Relaxed structures from a DFT study of an extra O atom in amorphous W2N

They can include metastable forms, forms that only their symmetry keeps from distorting, and reference structures, such as a clean host or a free molecule. Many lattices were held, and may come from another functional. Learned potentials proposed many of the starting structures, and made any amorphous part.

A cell of the glass with one added O atom (36 N, 1 O and 72 W atoms), relaxed in r2SCAN:
109
Lattice="11.146 -0.1408 -0.1651 -0.1446 11.2553 0.0448 -0.1724 0.0462 11.4868" pbc="T T T"
N 10.081 7.062 -0.078
W 3.714 1.156 -0.047
N 1.096 5.632 0.188
W 6.896 8.329 0.217
W 6.731 1.199 0.33
W 0.975 7.523 0.496
W 3.816 4.03 0.7
W 10.204 9.027 0.713
W 6.47 5.84 0.933
W 4.17 7.615 0.864
W 8.465 3.722 1.325
N 3.287 5.843 1.314
W 5.407 10.323 1.293
W 9.514 0.689 1.433
N 3.328 11.005 1.408
W 8.902 6.668 1.595
N 0.958 9.273 1.729
N 0.501 0.942 1.838
W 5.916 3.227 1.946
W -0.024 2.931 1.956
N 7.089 9.673 2.033
W 1.603 5.148 2.195
W 2.848 9.404 2.483
W 4.629 1.05 2.631
N 4.15 7.757 2.913
W 8.872 9.456 2.94
W 4.446 5.756 2.962
W 6.315 7.936 2.97
W 7.33 0.533 3.132
W 10.062 4.985 3.176
W 0.246 7.754 3.202
W 0.303 10.615 3.17
N 1.456 3.236 3.325
W 7.133 5.171 3.512
W 8.795 2.644 3.651
N 5.333 4.064 3.855
N 0.811 5.862 3.923
W 3.209 3.49 4.054
W 8.732 7.123 4.285
N 3.172 9.993 4.405
N 0.765 0.914 4.457
N 4.095 1.682 4.468
N 5.822 8.964 4.684
W 6.156 2.376 4.751
W 4.992 10.73 4.779
W 10.034 0.194 4.926
W 2.56 6.152 4.911
N 10.043 3.865 5.028
W 0.418 2.761 5.148
W 1.739 8.772 5.1
W 7.62 9.838 5.195
W 10.396 8.86 5.506
W 2.154 0.027 5.577
W 10.957 5.917 5.58
W 6.305 7.205 5.699
W 8.273 4.587 5.843
W 5.16 4.836 5.828
N 3.017 7.698 6.105
W 8.277 1.599 6.24
W 3.927 2.074 6.54
N 3.928 11.183 6.577
W 2.269 4.31 6.696
W 8.69 7.245 6.89
W 6.057 0.145 7.127
N 5.332 8.37 7.11
N 9.714 5.421 7.191
N 0.722 3.11 7.273
W 6.38 2.992 7.393
W 4.137 6.762 7.5
W 0.668 10.204 7.511
W 1.539 7.25 7.555
N 10.057 8.71 7.571
W 8.693 10.276 7.615
W 10.513 1.655 7.715
W 6.713 5.588 8.116
W 8.792 3.68 8.346
W 0.276 5.023 8.386
N 2.15 9.297 8.375
W 3.255 0.07 8.455
W 4.196 4.184 8.539
N 10.547 11.075 8.488
W 6.493 8.326 8.582
N 6.962 10.426 8.68
W 2.104 2.351 8.93
N 8.123 6.987 8.932
W 7.715 1.194 9.122
N 0.289 7.056 9.196
W 5.009 1.844 9.334
W 9.799 8.061 9.496
W 3.566 8.591 9.457
N 0.135 2.294 9.83
N 10.057 4.445 9.884
W 2.212 6.209 9.857
W 5.413 10.521 9.956
N 2.071 0.344 10.143
W 5.199 6.21 10.144
W 9.626 10.783 10.229
W 6.666 3.755 10.309
N 3.625 4.896 10.352
W 8.531 5.617 10.464
W 9.417 2.54 10.71
O 8.441 9.113 10.817
N 2.387 8.018 10.944
N 8.361 0.652 11.098
N 2.33 2.753 11.128
W 0.681 3.888 11.095
N 4.753 9.135 11.202
W 0.64 0.998 11.337
N 5.105 2.678 11.362

A cell of the glass with one added O atom (36 N, 1 O and 72 W atoms), relaxed in r2SCAN:
109
Lattice="11.146 -0.1408 -0.1651 -0.1446 11.2553 0.0448 -0.1724 0.0462 11.4868" pbc="T T T"
N 10.1 7.062 -0.069
W 3.726 1.107 -0.045
N 1.125 5.645 0.174
W 6.704 1.208 0.352
W 1.014 7.534 0.481
W 7.065 8.391 0.474
W 3.806 4.067 0.685
W 4.27 7.692 0.73
W 10.205 9.024 0.718
W 6.467 5.787 0.955
W 8.467 3.695 1.328
N 3.337 5.916 1.3
W 5.327 10.351 1.32
W 9.498 0.695 1.448
N 3.31 11.068 1.517
W 8.901 6.653 1.596
N 0.954 9.288 1.72
N 0.478 0.952 1.86
W -0.015 2.944 1.964
W 5.876 3.247 1.955
N 7.041 9.701 2.075
W 1.633 5.179 2.179
W 2.844 9.386 2.454
W 4.628 1.122 2.67
N 4.197 7.836 2.819
W 4.465 5.833 2.944
W 6.339 7.918 2.997
W 8.878 9.463 2.96
W 7.326 0.537 3.165
W 10.078 4.952 3.183
W 0.249 7.755 3.197
W 0.284 10.62 3.183
N 1.481 3.244 3.306
W 7.15 5.176 3.5
W 8.792 2.639 3.677
N 5.326 4.11 3.841
N 0.802 5.863 3.919
W 3.232 3.527 4.028
W 8.748 7.115 4.29
N 3.179 10.035 4.369
N 0.749 0.925 4.455
N 4.111 1.715 4.507
N 5.824 9 4.668
W 6.163 2.426 4.76
W 5.002 10.759 4.808
W 2.543 6.14 4.896
W 10.038 0.197 4.972
W 0.419 2.779 5.116
N 10.03 3.875 5.053
W 1.751 8.801 5.078
W 7.621 9.829 5.224
W 10.396 8.844 5.526
W 2.147 0.051 5.579
W 10.923 5.902 5.582
W 6.304 7.208 5.697
W 5.165 4.843 5.826
W 8.258 4.593 5.859
N 2.983 7.703 6.081
W 8.24 1.572 6.261
W 3.93 2.09 6.55
N 3.906 11.194 6.602
W 2.266 4.307 6.691
W 8.654 7.252 6.919
N 5.291 8.369 6.994
W 6.036 0.102 7.197
N 9.689 5.432 7.214
N 0.71 3.12 7.266
W 6.385 2.975 7.41
W 4.093 6.751 7.466
W 1.492 7.242 7.527
W 0.626 10.247 7.495
N 10.039 8.707 7.594
W 8.661 10.259 7.64
W 10.498 1.671 7.716
W 6.709 5.606 8.142
W 8.781 3.683 8.353
W 0.264 5.018 8.386
N 2.084 9.326 8.352
W 3.214 0.116 8.489
W 4.216 4.201 8.524
W 6.382 8.347 8.493
N 10.518 11.094 8.5
N 6.927 10.381 8.782
W 2.096 2.377 8.945
N 8.07 7.039 8.984
W 7.673 1.145 9.149
N 0.289 7.058 9.192
W 5.012 1.836 9.343
W 3.504 8.604 9.359
W 9.804 8.052 9.51
N 0.131 2.297 9.845
W 2.208 6.199 9.845
N 10.064 4.436 9.9
W 5.174 6.235 10.149
W 5.311 10.416 10.11
N 2.043 0.343 10.177
W 9.617 10.793 10.246
W 6.67 3.731 10.31
N 3.648 4.892 10.331
W 8.541 5.588 10.477
N 5.441 8.3 10.504
W 9.408 2.524 10.708
O 8.451 9.127 10.819
N 2.438 8.043 10.905
N 8.337 0.639 11.127
N 2.357 2.774 11.123
W 0.683 3.884 11.113
W 0.623 0.998 11.354
N 5.075 2.665 11.36

A cell of the glass after its guest was taken out (36 N and 72 W atoms), relaxed in r2SCAN:
108
Lattice="11.146 -0.1408 -0.1651 -0.1446 11.2553 0.0448 -0.1724 0.0462 11.4868" pbc="T T T"
N 10.172 7.109 -0.077
W 3.71 1.124 -0.037
N 1.134 5.63 0.153
W 6.7 1.23 0.369
W 7.095 8.395 0.444
W 1.068 7.516 0.484
W 3.805 4.086 0.695
W 4.28 7.709 0.719
W 10.253 9.066 0.676
W 6.474 5.787 0.951
W 8.46 3.703 1.335
N 3.337 5.94 1.306
W 5.337 10.362 1.319
W 9.498 0.701 1.458
N 3.314 11.073 1.518
W 8.911 6.704 1.567
N 0.97 9.272 1.717
N 0.49 0.963 1.851
W -0.011 2.947 1.966
W 5.868 3.257 1.956
N 7.053 9.731 2.06
W 1.637 5.181 2.184
W 2.857 9.387 2.442
W 4.619 1.135 2.67
N 4.231 7.858 2.803
W 4.485 5.858 2.942
W 8.892 9.472 2.917
W 6.374 7.938 2.969
W 7.326 0.544 3.172
W 10.09 4.976 3.162
W 0.278 7.756 3.201
W 0.291 10.627 3.173
N 1.474 3.255 3.32
W 7.164 5.192 3.487
W 8.806 2.655 3.689
N 5.335 4.12 3.842
N 0.82 5.869 3.929
W 3.243 3.536 4.018
W 8.762 7.124 4.267
N 3.178 10.024 4.365
N 0.76 0.928 4.455
N 4.109 1.718 4.512
N 5.846 8.992 4.668
W 6.163 2.421 4.759
W 4.997 10.744 4.796
W 2.561 6.121 4.913
W 10.037 0.2 4.958
N 10.047 3.888 5.035
W 0.435 2.779 5.13
W 1.756 8.793 5.085
W 7.645 9.837 5.213
W 10.399 8.86 5.515
W 2.139 0.04 5.582
W 10.925 5.911 5.58
W 6.305 7.225 5.718
W 5.161 4.841 5.819
W 8.25 4.58 5.851
N 3.005 7.7 6.08
W 8.232 1.559 6.258
W 3.913 2.091 6.55
N 3.895 11.191 6.598
W 2.258 4.325 6.742
W 8.646 7.265 6.896
N 5.307 8.393 7.033
W 6.016 0.09 7.181
N 9.671 5.432 7.194
N 0.698 3.114 7.286
W 6.37 2.967 7.401
W 4.104 6.757 7.475
W 1.483 7.273 7.503
W 0.591 10.251 7.516
N 10.026 8.696 7.597
W 10.493 1.632 7.726
W 8.64 10.234 7.675
W 6.724 5.596 8.166
W 8.781 3.662 8.332
W 0.226 5.032 8.392
N 2.067 9.327 8.362
W 3.196 0.109 8.485
W 4.223 4.194 8.53
W 6.421 8.337 8.536
N 10.476 11.054 8.552
N 6.901 10.407 8.779
W 2.073 2.362 8.963
N 8.094 6.982 8.971
W 7.645 1.151 9.152
N 0.286 7.069 9.169
W 4.997 1.826 9.348
W 3.514 8.606 9.341
W 9.752 7.984 9.523
W 2.199 6.164 9.79
N 0.097 2.268 9.856
N 10.059 4.425 9.892
W 5.306 10.412 10.118
N 2.031 0.352 10.178
W 5.186 6.227 10.153
W 6.656 3.723 10.313
N 3.649 4.895 10.335
W 9.543 10.728 10.315
W 8.536 5.566 10.496
N 5.443 8.291 10.518
W 9.376 2.538 10.717
N 2.473 8.011 10.883
N 8.303 0.618 11.136
N 2.341 2.779 11.144
W 0.673 3.875 11.108
W 0.571 0.952 11.336
N 5.062 2.675 11.363

A cell of the glass with one added O atom (36 N, 1 O and 72 W atoms), relaxed in r2SCAN:
109
Lattice="11.2979 0.0015 0.185 0.0006 11.2636 0.0506 0.1836 0.0491 11.0177" pbc="T T T"
W 3.092 0.836 0.143
N 3.511 10.089 0.173
N 7.221 0.633 0.551
W 10.57 4.352 0.631
N 7.155 7.877 0.588
W 6.764 9.873 0.586
N 1.988 8.072 0.665
N 7.212 3.162 0.807
W 3.449 5.378 0.937
N 1.288 5.155 1.054
W 8.592 6.544 1.143
W 0.304 7.001 1.156
W 1.686 9.944 1.315
W 10.703 1.306 1.434
W 1.648 3.087 1.366
W 5.911 4.589 1.524
W 5.708 1.574 1.575
N 8.525 9.857 1.688
W 5.598 7.404 1.756
N 11.121 10.648 1.946
W 4.478 9.95 2.013
W 8.147 0.474 2.345
W 8.385 4.053 2.304
W 2.912 7.752 2.56
W 10.187 8.877 2.574
N 0.822 1.725 2.747
N 9.281 2.129 2.699
W 3.045 0.946 2.756
W 3.847 3.361 2.938
N 8.658 7.565 3.084
W 1.712 5.34 3.193
W 10.187 5.983 3.315
N 6.728 1.634 3.419
W 10.7 3.39 3.465
W 4.527 5.772 3.647
W 7.222 6.226 3.64
W 7.58 9.338 3.616
W 0.567 11.083 3.605
W 5.473 0.125 3.923
W 0.762 8.022 4.115
N 8.784 11.031 4.24
W 6.135 3.364 4.379
W 5.138 8.344 4.478
W 2.846 9.819 4.473
W 8.423 2 4.565
W 1.463 2.63 4.565
N 2.193 0.629 4.719
W 8.536 4.574 5.194
W 9.436 7.54 5.211
N 6.373 9.957 5.183
W 0.293 5.199 5.407
W 2.881 6.949 5.399
N 0.852 9.773 5.383
W 10.035 10.079 5.372
W 3.316 4.298 5.469
W 3.809 1.617 5.586
N 7.689 6.597 5.989
W 5.723 5.876 6.104
W 10.561 2.75 6.244
N 6.782 4.055 6.324
W 0.833 0.48 6.396
N 8.606 1.548 6.422
W 4.672 10.453 6.403
W 7.183 8.538 6.497
N 8.657 9.953 6.972
N 9.431 4.34 7.056
W 1.958 9.211 7.09
N 5.014 1.161 7.254
W 5.189 3.323 7.289
N 2.756 7.304 7.42
W 1.803 3.309 7.535
W 9.635 0.329 7.626
W 9.183 6.307 7.552
W 0.781 6.679 7.558
W 4.711 7.864 7.588
W 8.062 3.007 7.778
N 5.883 9.582 7.785
W 3.455 5.407 8.001
W 10.171 8.731 7.966
W 3.152 0.81 8.22
N 1.209 1.366 8.162
O 10.051 2.323 8.225
W 10.739 4.228 8.656
N 7.586 5.731 8.735
W 7.649 9.969 8.823
N 2.312 10.103 8.857
N 7.96 1.278 8.996
N 6.579 3.485 9.029
W 5.901 1.47 9.102
W 4.435 10.037 9.228
W 0.404 10.918 9.227
N 9.73 10.301 9.299
W 5.676 5.443 9.353
N 5.647 7.437 9.457
W 7.75 7.611 9.632
W 3.614 3.235 9.796
W 1.227 8.498 9.839
W 1.56 5.154 9.944
N 6.144 10.78 9.944
W 0.941 2.317 10.023
N 3.2 6.364 9.996
W 10.422 6.652 10.008
W 8.218 4.505 10.362
N 10.636 1.026 10.506
N 4.979 1.831 10.773
W 8.764 1.9 10.824
W 4.053 7.985 10.753
N 4.941 4.389 10.858
W 9.95 9.006 10.859

A cell of the glass after its guest was taken out (36 N and 72 W atoms), relaxed in r2SCAN:
108
Lattice="11.2979 0.0015 0.185 0.0006 11.2636 0.0506 0.1836 0.0491 11.0177" pbc="T T T"
W 3.14 0.842 0.189
N 3.517 10.091 0.172
N 7.332 0.669 0.45
N 7.124 7.89 0.599
W 6.776 9.919 0.574
W 10.588 4.397 0.693
N 1.991 8.064 0.685
N 7.226 3.173 0.75
W 3.434 5.368 0.941
N 1.292 5.15 1.083
W 8.605 6.571 1.163
W 0.303 7 1.179
W 1.702 9.938 1.323
W 1.658 3.06 1.355
W 10.716 1.294 1.467
W 5.762 1.561 1.509
W 5.912 4.579 1.512
N 8.526 9.858 1.682
W 5.585 7.418 1.754
W 4.506 9.965 2.016
N 11.148 10.641 1.962
W 8.394 4.037 2.249
W 8.134 0.479 2.302
W 2.908 7.745 2.588
W 10.184 8.886 2.59
N 9.276 2.132 2.694
W 3.058 0.924 2.771
N 0.823 1.726 2.762
W 3.864 3.35 2.928
N 8.645 7.579 3.105
W 1.681 5.312 3.236
W 10.18 5.972 3.343
N 6.717 1.64 3.392
W 10.693 3.378 3.5
W 4.526 5.772 3.646
W 7.219 6.205 3.622
W 7.565 9.356 3.609
W 0.578 11.083 3.626
W 5.472 0.151 3.933
W 0.752 7.999 4.152
N 8.768 11.033 4.232
W 6.128 3.364 4.378
W 5.132 8.365 4.472
W 2.833 9.825 4.503
W 8.41 1.972 4.556
W 1.497 2.656 4.563
N 2.178 0.649 4.749
W 8.509 4.552 5.144
W 9.417 7.576 5.199
N 6.365 9.984 5.185
W 2.856 6.923 5.405
N 0.848 9.784 5.392
W 10.032 10.083 5.367
W 3.312 4.286 5.485
W 0.175 5.167 5.525
W 3.82 1.624 5.613
N 7.666 6.614 5.958
W 5.706 5.919 6.09
W 10.559 2.598 6.213
N 6.793 4.091 6.308
W 0.783 0.51 6.449
N 8.64 1.546 6.426
W 4.664 10.461 6.409
W 7.153 8.553 6.464
N 9.643 4.385 6.879
N 8.684 9.962 6.991
W 1.951 9.215 7.109
N 5.045 1.191 7.27
W 5.216 3.356 7.274
N 2.745 7.31 7.42
W 1.701 3.279 7.531
W 9.167 6.283 7.518
W 0.786 6.647 7.584
W 4.691 7.854 7.604
W 9.554 0.323 7.721
W 8.147 3.056 7.697
N 5.871 9.563 7.785
W 3.418 5.39 7.995
W 10.179 8.699 7.979
W 3.176 0.812 8.238
N 1.229 1.347 8.227
W 10.56 4.119 8.74
N 7.543 5.777 8.685
W 7.638 9.89 8.812
N 8.104 1.367 8.906
N 2.312 10.098 8.873
N 6.633 3.505 9.005
W 5.984 1.498 9.075
W 4.447 10.043 9.239
W 0.39 10.891 9.238
W 5.645 5.434 9.329
N 9.72 10.247 9.348
N 5.626 7.423 9.451
W 7.733 7.574 9.677
W 3.583 3.228 9.808
W 1.216 8.475 9.856
N 6.172 10.808 9.908
W 0.775 2.383 10.004
W 1.549 5.141 9.952
N 3.178 6.361 10.007
W 10.426 6.595 9.989
W 8.22 4.562 10.291
N 10.648 0.933 10.561
N 5.006 1.867 10.723
W 8.885 2.029 10.742
N 4.931 4.398 10.85
W 4.045 7.98 10.77
W 9.977 8.953 10.877

A cell of the glass with one added O atom (36 N, 1 O and 72 W atoms), relaxed in r2SCAN:
109
Lattice="11.2979 0.0015 0.185 0.0006 11.2636 0.0506 0.1836 0.0491 11.0177" pbc="T T T"
N 3.369 10.053 0.122
W 3.31 0.796 0.175
W 10.598 4.263 0.628
N 7.007 7.803 0.599
W 6.706 9.879 0.583
N 7.338 0.586 0.724
N 7.192 3.161 0.78
N 1.903 8.107 0.761
W 3.461 5.433 0.957
W 10.83 1.41 1.077
N 1.28 5.198 1.084
W 8.512 6.479 1.168
W 0.219 6.979 1.182
W 1.324 9.995 1.17
W 1.668 3.186 1.442
W 5.67 1.619 1.496
W 5.939 4.602 1.524
N 8.507 9.604 1.499
W 5.492 7.437 1.78
W 4.415 9.997 2.017
N 10.67 10.805 2.14
W 8.576 0.229 2.206
W 8.391 3.949 2.32
N 0.925 1.645 2.582
N 9.377 2.038 2.629
W 2.853 7.801 2.577
W 10.109 8.86 2.632
W 3.024 0.892 2.79
W 3.877 3.345 2.9
N 8.625 7.499 3.131
N 6.859 1.403 3.209
W 1.694 5.35 3.225
W 10.169 5.889 3.314
W 10.716 3.289 3.468
W 0.578 11.038 3.535
W 7.558 9.31 3.596
W 4.509 5.771 3.667
W 7.196 6.138 3.654
W 5.501 0.136 3.928
W 0.706 7.941 4.142
W 6.232 3.196 4.219
N 8.66 10.951 4.333
W 8.457 1.771 4.462
W 1.546 2.659 4.508
W 5.079 8.344 4.511
W 2.832 9.853 4.541
N 2.188 0.675 4.75
W 8.551 4.506 5.167
W 9.371 7.473 5.204
N 0.814 9.777 5.233
N 6.336 9.946 5.167
W 0.232 5.144 5.418
W 2.83 7.015 5.442
W 10.044 9.968 5.408
W 3.916 1.646 5.451
W 3.314 4.341 5.457
N 7.624 6.535 5.923
W 5.68 5.91 6.101
W 10.6 2.526 6.183
N 6.889 3.826 6.182
W 0.962 0.514 6.444
N 8.747 1.46 6.379
W 7.133 8.533 6.454
W 4.687 10.479 6.453
N 9.797 4.277 6.889
N 8.705 9.911 7.017
N 5.3 1.228 7.061
W 1.379 9.029 7.075
W 5.217 3.388 7.178
N 2.729 7.424 7.419
W 1.777 3.252 7.451
W 9.159 6.072 7.543
W 0.794 6.497 7.589
W 4.714 7.884 7.634
W 9.696 0.273 7.711
W 8.262 2.916 7.755
N 5.911 9.571 7.822
W 3.36 5.471 7.963
W 10.109 8.587 8.008
W 3.503 1.111 8.141
N 1.477 1.108 8.232
N 7.54 5.835 8.653
W 10.637 3.892 8.808
O 2.184 9.685 8.834
W 7.667 9.872 8.802
N 8.233 1.255 8.933
N 6.691 3.521 8.939
W 6.093 1.527 9.029
W 5.671 5.462 9.136
W 4.472 10.226 9.269
W 0.442 10.692 9.312
N 9.767 10.256 9.386
N 5.539 7.399 9.541
W 7.66 7.587 9.721
W 3.776 3.318 9.76
W 1.379 2.246 9.941
W 1.161 8.146 9.864
N 6.242 10.899 9.925
W 1.595 5.113 9.957
N 3.027 6.505 10.018
W 10.351 6.45 9.979
W 8.131 4.594 10.302
N 10.618 2.528 10.365
N 5.067 1.985 10.716
W 8.661 2.035 10.697
N 5.004 4.625 10.797
W 3.991 8.077 10.772
N 1.28 0.404 10.9
W 9.937 8.889 10.868

A cell of the glass after its guest was taken out (36 N and 72 W atoms), relaxed in r2SCAN:
108
Lattice="11.2979 0.0015 0.185 0.0006 11.2636 0.0506 0.1836 0.0491 11.0177" pbc="T T T"
W 3.233 0.788 0.154
N 3.361 10.034 0.181
W 10.61 4.264 0.625
N 7.083 7.841 0.607
N 1.909 8.074 0.735
W 6.826 9.893 0.674
N 7.146 3.149 0.768
N 7.461 0.563 0.855
W 3.457 5.443 0.958
W 10.853 1.465 1.114
N 1.298 5.191 1.074
W 8.522 6.459 1.141
W 0.219 6.968 1.095
N 8.867 9.645 1.061
W 1.364 9.981 1.136
W 5.723 1.506 1.389
W 1.691 3.181 1.453
W 5.948 4.62 1.545
W 5.561 7.479 1.82
W 4.389 9.975 2.042
N 10.771 10.777 2.139
W 8.392 3.941 2.284
W 8.729 11.179 2.3
N 0.93 1.629 2.613
N 9.324 1.948 2.551
W 2.848 7.786 2.607
W 10.13 8.826 2.598
W 3.038 0.871 2.781
W 3.877 3.336 2.869
N 8.605 7.55 3.017
W 1.678 5.321 3.221
N 6.707 1.534 3.255
W 10.167 5.896 3.278
W 10.699 3.224 3.425
W 0.597 11.008 3.582
W 4.514 5.78 3.669
W 7.215 6.191 3.702
W 7.512 9.25 3.764
W 5.498 0.154 3.946
W 0.696 7.954 4.194
W 6.181 3.296 4.271
N 8.613 10.999 4.319
W 8.428 1.845 4.392
W 1.539 2.636 4.484
W 2.799 9.82 4.546
W 5.045 8.333 4.557
N 2.21 0.659 4.73
W 8.506 4.447 5.138
W 9.388 7.398 5.231
N 6.266 9.968 5.226
W 0.183 5.122 5.422
W 2.812 6.94 5.443
N 0.798 9.777 5.401
W 9.982 9.958 5.379
W 3.908 1.619 5.481
W 3.327 4.304 5.451
N 7.583 6.649 5.986
W 10.56 2.533 6.142
W 5.696 5.905 6.146
N 6.833 3.936 6.245
N 8.669 1.5 6.349
W 0.878 0.459 6.391
W 7.125 8.583 6.533
W 4.637 10.454 6.497
N 9.726 4.262 6.858
N 8.669 9.941 6.993
N 5.186 1.22 7.136
W 5.208 3.365 7.248
W 2.058 9.278 7.166
W 1.701 3.286 7.426
W 9.071 6.052 7.544
W 0.726 6.581 7.504
N 2.674 7.341 7.46
W 9.707 0.302 7.626
W 4.635 7.936 7.666
W 8.218 2.87 7.829
W 10.098 8.561 7.939
N 5.886 9.614 7.875
W 3.364 5.454 7.963
W 3.37 0.9 8.149
N 1.363 1.269 8.154
N 7.468 5.855 8.679
W 10.559 3.908 8.806
W 7.683 10.03 8.838
N 8.162 1.163 8.992
N 6.634 3.528 8.977
W 6.052 1.509 9.069
W 0.66 10.677 9.14
W 5.615 5.519 9.243
N 9.96 10.307 9.264
W 4.474 10.202 9.358
N 5.573 7.471 9.526
W 7.728 7.623 9.693
W 1.334 8.161 9.742
W 3.719 3.307 9.775
W 1.324 2.265 9.916
W 1.566 5.118 9.925
W 10.377 6.412 9.919
N 3.063 6.465 9.996
N 6.227 10.862 10.045
W 8.076 4.594 10.284
N 10.572 2.506 10.376
N 4.981 2.036 10.741
W 8.642 2.035 10.729
W 10.144 8.921 10.686
N 4.976 4.582 10.844
W 3.987 8.057 10.79
N 1.272 0.402 10.854

A cell of the glass with one added O atom (36 N, 1 O and 72 W atoms), relaxed in r2SCAN:
109
Lattice="11.2979 0.0015 0.185 0.0006 11.2636 0.0506 0.1836 0.0491 11.0177" pbc="T T T"
W 3.059 0.761 0.143
N 3.455 10.022 0.18
N 7.398 0.604 0.297
N 7.089 7.847 0.563
W 6.753 9.875 0.577
N 1.984 8.027 0.697
N 7.203 3.206 0.771
W 10.676 4.402 0.758
W 3.474 5.367 0.939
W 11.08 1.207 1.139
N 1.331 5.188 1.094
W 8.522 6.499 1.146
W 0.252 7.076 1.173
W 1.59 9.89 1.337
W 5.82 1.465 1.496
W 1.722 3.111 1.451
W 5.904 4.55 1.602
N 8.51 9.788 1.68
W 5.606 7.41 1.812
W 4.422 9.95 2.01
N 11.042 10.632 2.043
W 8.15 0.418 2.239
W 8.391 4.02 2.363
N 9.348 2.045 2.45
W 2.93 7.744 2.586
W 10.16 8.855 2.619
N 0.796 1.696 2.722
W 2.991 0.874 2.76
W 3.898 3.296 2.935
W 1.733 5.348 3.184
N 8.656 7.531 3.155
W 10.167 5.948 3.328
N 6.791 1.56 3.387
W 10.656 3.289 3.492
W 7.573 9.347 3.632
W 0.519 11.042 3.629
W 4.514 5.757 3.671
W 7.222 6.206 3.66
W 5.456 0.168 3.914
W 0.746 7.977 4.149
N 8.78 11.039 4.236
W 6.171 3.269 4.407
W 8.548 1.869 4.476
W 1.48 2.634 4.52
W 5.149 8.385 4.484
W 2.827 9.812 4.477
N 2.133 0.628 4.721
N 6.377 10.004 5.198
W 8.646 4.589 5.277
W 9.463 7.467 5.262
W 3.271 4.322 5.437
W 0.306 5.248 5.371
W 2.882 6.986 5.429
N 0.839 9.754 5.372
W 10.037 9.999 5.409
W 3.747 1.586 5.542
N 7.687 6.625 5.998
W 5.703 5.931 6.08
W 10.61 2.8 6.224
N 6.734 4.149 6.203
N 9.037 1.45 6.289
W 0.789 0.482 6.439
W 4.649 10.441 6.405
W 7.219 8.585 6.523
N 8.749 10.021 7.035
W 1.957 9.206 7.059
N 4.811 1.226 7.219
W 7.782 2.679 7.243
W 5.118 3.366 7.215
N 9.224 4.1 7.272
W 1.657 3.326 7.465
N 2.711 7.302 7.458
W 9.174 6.166 7.629
W 0.712 6.639 7.565
W 4.698 7.829 7.593
W 9.719 0.362 7.785
N 5.853 9.536 7.791
O 7.185 0.802 7.962
W 3.356 5.393 7.973
W 10.122 8.726 8.067
W 3.072 0.749 8.223
N 1.125 1.31 8.197
N 7.556 5.694 8.726
N 6.506 3.238 8.801
W 7.625 10.002 8.816
N 9.164 2.071 8.857
N 2.279 10.038 8.857
W 10.399 3.859 8.958
W 5.644 1.36 9.095
W 5.663 5.391 9.234
W 4.4 9.98 9.215
W 0.44 10.854 9.383
N 5.618 7.36 9.486
N 9.704 10.413 9.482
W 7.731 7.627 9.616
W 3.642 3.259 9.807
W 1.238 8.386 9.832
W 1.2 2.288 9.919
W 1.537 5.156 9.955
N 3.139 6.368 10.012
W 10.417 6.577 10.021
N 6.066 10.762 9.958
W 8.14 4.723 10.409
N 4.923 1.882 10.821
W 8.782 2.153 10.826
N 10.654 2.69 10.781
N 5.002 4.466 10.838
W 4.038 7.972 10.778
W 9.881 9.001 10.894

A cell of the glass with one added O atom (36 N, 1 O and 72 W atoms), relaxed in r2SCAN:
109
Lattice="11.2979 0.0015 0.185 0.0006 11.2636 0.0506 0.1836 0.0491 11.0177" pbc="T T T"
W 3.135 0.771 0.205
N 3.5 10.044 0.228
N 7.389 0.608 0.527
W 6.779 9.873 0.53
N 7.135 7.859 0.578
N 7.221 3.151 0.725
W 10.67 4.362 0.659
N 1.992 8.039 0.697
W 3.459 5.379 0.949
N 1.303 5.182 1.109
W 8.593 6.525 1.107
W 0.246 7.086 1.157
W 10.894 1.254 1.254
W 1.704 9.881 1.445
W 5.739 1.555 1.488
W 1.699 3.109 1.456
W 5.94 4.584 1.521
N 8.523 9.794 1.69
W 5.607 7.383 1.768
W 4.541 9.903 2.031
N 11.17 10.677 2.099
W 8.393 4.011 2.265
W 7.92 0.334 2.414
N 9.267 1.98 2.428
W 2.913 7.719 2.607
W 10.186 8.913 2.623
N 0.782 1.732 2.709
W 3.16 0.879 2.799
W 3.869 3.337 2.929
N 8.663 7.526 3.082
W 1.665 5.304 3.254
W 10.189 5.935 3.305
N 6.641 1.684 3.403
W 10.634 3.272 3.423
W 7.219 6.202 3.623
W 7.561 9.289 3.634
W 4.51 5.753 3.668
W 0.578 11.133 3.686
W 5.492 0.099 3.943
W 0.741 7.993 4.191
N 8.761 11.006 4.258
W 8.479 1.981 4.427
W 6.178 3.417 4.354
W 1.471 2.624 4.521
W 5.107 8.302 4.498
W 2.811 9.789 4.501
N 2.226 0.661 4.711
W 8.515 4.561 5.178
W 9.363 7.49 5.164
N 6.334 9.902 5.199
W 2.843 6.927 5.444
N 0.859 9.786 5.433
W 10.017 10.049 5.369
W 3.298 4.287 5.476
W 0.16 5.202 5.514
W 3.819 1.664 5.611
N 7.661 6.571 6.019
W 5.718 5.869 6.13
W 10.553 2.631 6.16
N 8.646 1.598 6.34
N 6.833 3.982 6.315
W 4.644 10.452 6.416
W 0.802 0.46 6.486
W 7.151 8.523 6.51
N 9.719 4.322 6.929
N 8.607 9.951 6.921
N 5.065 1.196 7.232
W 1.974 9.233 7.16
W 5.204 3.383 7.282
W 1.67 3.287 7.469
N 2.733 7.319 7.452
W 9.642 0.339 7.55
W 9.122 6.167 7.583
W 0.793 6.603 7.617
W 4.693 7.862 7.612
N 5.848 9.596 7.804
W 8.233 2.885 7.902
W 10.117 8.602 7.858
W 3.393 5.4 7.985
W 3.204 0.833 8.219
N 1.218 1.305 8.229
N 7.486 5.831 8.705
W 7.642 10.006 8.769
N 8.007 1.139 8.914
W 10.517 3.978 8.881
N 2.33 10.13 8.919
N 6.6 3.51 8.977
W 5.926 1.476 9.083
N 9.782 10.181 9.076
W 5.621 5.489 9.33
W 4.416 10.031 9.26
W 0.394 10.821 9.361
N 5.626 7.471 9.462
W 7.766 7.649 9.643
W 3.669 3.247 9.809
W 1.242 8.457 9.837
N 6.127 10.823 9.938
W 1.226 2.277 9.972
W 1.586 5.141 9.952
N 3.199 6.356 10.025
W 10.438 6.607 9.996
W 8.115 4.642 10.302
W 8.688 2.074 10.595
N 10.568 2.659 10.633
N 4.963 1.872 10.745
W 4.061 7.974 10.791
W 9.844 9.161 10.839
O 10.293 0.098 10.892
N 4.957 4.423 10.868
